Relaxed crystal structures

Cs2Co3O6 (P1), relaxed in r2SCAN+U:
{"group": "P1", "cell": {"a": 5.811, "b": 5.85, "c": 5.985, "alpha": 78.77, "beta": 80.61, "gamma": 84.68}, "sites": [["Cs", "1a", 0, 0, 0], ["Cs", "1a", 0.4175, 0.4068, 0.7157], ["Co", "1a", 0.4394, 0.9782, 0.3505], ["Co", "1a", 0.6901, 0.5188, 0.1559], ["Co", "1a", 0.8935, 0.7248, 0.5743], ["O", "1a", 0.1521, 0.8841, 0.5083], ["O", "1a", 0.5017, 0.7989, 0.129], ["O", "1a", 0.5081, 0.2776, 0.2119], ["O", "1a", 0.6405, 0.919, 0.5679], ["O", "1a", 0.8748, 0.5456, 0.8579], ["O", "1a", 0.8777, 0.5507, 0.3623]]}

CoScAlO4 (R3m), relaxed in r2SCAN+U:
{"group": "R3m", "cell": {"a": 3.23, "c": 25.159}, "sites": [["Sc", "3a", 0, 0, 0], ["Co", "3a", 0, 0, 0.2139], ["Al", "3a", 0, 0, 0.7811], ["O", "3a", 0, 0, 0.293], ["O", "3a", 0, 0, 0.1152], ["O", "3a", 0, 0, 0.7075], ["O", "3a", 0, 0, 0.8556]]}
